Relaxed structures from a DFT study of a free-standing (-111) film of 10 cation layers cut from monoclinic (P21/c) HfO2; bare

They can include metastable forms, forms that only their symmetry keeps from distorting, and reference structures, such as a clean host or a free molecule. Many lattices were held, and may come from another functional. Learned potentials proposed many of the starting structures, and made any amorphous part.

A film (40 Hf and 80 O atoms), relaxed in r2SCAN+rVV10:
120
Lattice="6.6928 0 0 3.2212 6.5086 0 0 0 44.7" pbc="T T F"
O 8.468 4.337 6.98
O 5.512 3.488 7.421
O 0.287 0.145 7.532
O 3.369 2.318 7.887
Hf 3.531 4.429 7.87
Hf 5.356 1.544 8.14
O 7.213 6.466 8.157
Hf 2.066 0.835 8.428
Hf 7.117 4.412 8.412
O 7.305 2.275 8.921
O 5.123 5.362 9.13
O 2.348 4.516 9.474
O 5.109 1.843 10.099
O 2.348 1.115 10.478
O 6.858 4.199 10.709
Hf 7.062 2.035 11.022
O 3.403 6.501 11.148
Hf 5.346 5.574 11.252
Hf 8.801 4.941 11.453
O 4.051 4.037 11.595
Hf 3.839 2.019 11.727
O 7.302 6.355 12.014
O 1.88 2.914 12.234
O 5.766 2.135 12.595
O 5.134 6.026 13.263
O 9.038 5.211 13.636
O 3.607 1.797 13.857
Hf 7.063 6.117 14.154
O 6.867 4.089 14.271
Hf 2.111 3.21 14.422
Hf 5.575 2.536 14.595
O 0.821 1.653 14.734
Hf 3.847 6.131 14.843
O 4.081 3.949 15.156
O 5.344 0.531 15.366
O 5.782 6.22 15.744
O 1.908 3.643 16.406
O 5.819 2.825 16.777
O 3.609 5.915 16.991
Hf 3.849 3.732 17.297
O 3.645 1.702 17.401
Hf 5.585 0.818 17.554
Hf 2.357 0.147 17.729
O 7.519 5.772 17.884
Hf 7.314 3.743 17.992
O 0.862 1.56 18.292
O 5.345 4.65 18.51
O 2.562 3.828 18.884
O 5.382 1.259 19.54
O 2.599 0.437 19.915
O 7.081 3.527 20.133
Hf 7.322 1.343 20.434
O 3.646 5.822 20.539
Hf 5.587 4.94 20.696
Hf 2.359 4.268 20.869
O 4.3 3.385 21.025
Hf 4.095 1.355 21.128
O 7.557 5.681 21.431
O 2.125 2.262 21.647
O 6.035 1.439 22.021
O 5.383 5.382 22.681
O 2.6 4.558 23.054
O 3.861 1.14 23.27
Hf 7.323 5.465 23.574
O 7.119 3.435 23.676
Hf 2.366 2.553 23.833
Hf 5.831 1.88 24.005
O 1.079 0.999 24.163
Hf 4.096 5.478 24.268
O 4.336 3.294 24.569
O 8.818 6.384 24.786
O 6.036 5.562 25.161
O 2.162 2.993 25.817
O 6.072 2.171 26.192
O 3.862 5.261 26.409
Hf 4.103 3.078 26.709
O 3.898 1.049 26.817
Hf 5.839 0.165 26.973
Hf 5.832 6.003 27.147
O 7.772 5.119 27.301
Hf 7.569 3.089 27.404
O 1.115 0.906 27.71
O 5.598 3.996 27.924
O 2.816 3.178 28.295
O 5.635 0.601 28.957
O 6.073 6.29 29.335
O 7.335 2.873 29.545
Hf 0.877 0.69 29.858
O 3.902 5.168 29.966
Hf 5.841 4.285 30.106
Hf 2.613 3.611 30.279
O 4.55 2.732 30.431
Hf 4.353 0.704 30.547
O 7.809 5.025 30.844
O 2.379 1.611 31.065
O 6.282 0.794 31.438
O 5.65 4.689 32.106
O 2.843 3.909 32.467
O 4.114 0.468 32.687
Hf 7.577 4.804 32.974
O 7.365 2.785 33.103
Hf 2.615 1.882 33.248
Hf 6.069 1.25 33.448
O 1.32 0.323 33.555
Hf 4.353 4.789 33.678
O 4.558 2.625 33.991
O 9.067 5.709 34.222
O 6.307 4.979 34.601
O 2.374 2.312 35.226
O 6.293 1.463 35.57
O 4.111 4.55 35.78
Hf 4.299 2.414 36.288
Hf 9.35 5.99 36.272
O 4.202 0.36 36.541
Hf 6.06 5.282 36.56
Hf 1.192 2.397 36.831
O 8.046 4.508 36.815
O 1.215 0.172 37.168
O 5.904 3.338 37.279
O 2.948 2.488 37.72
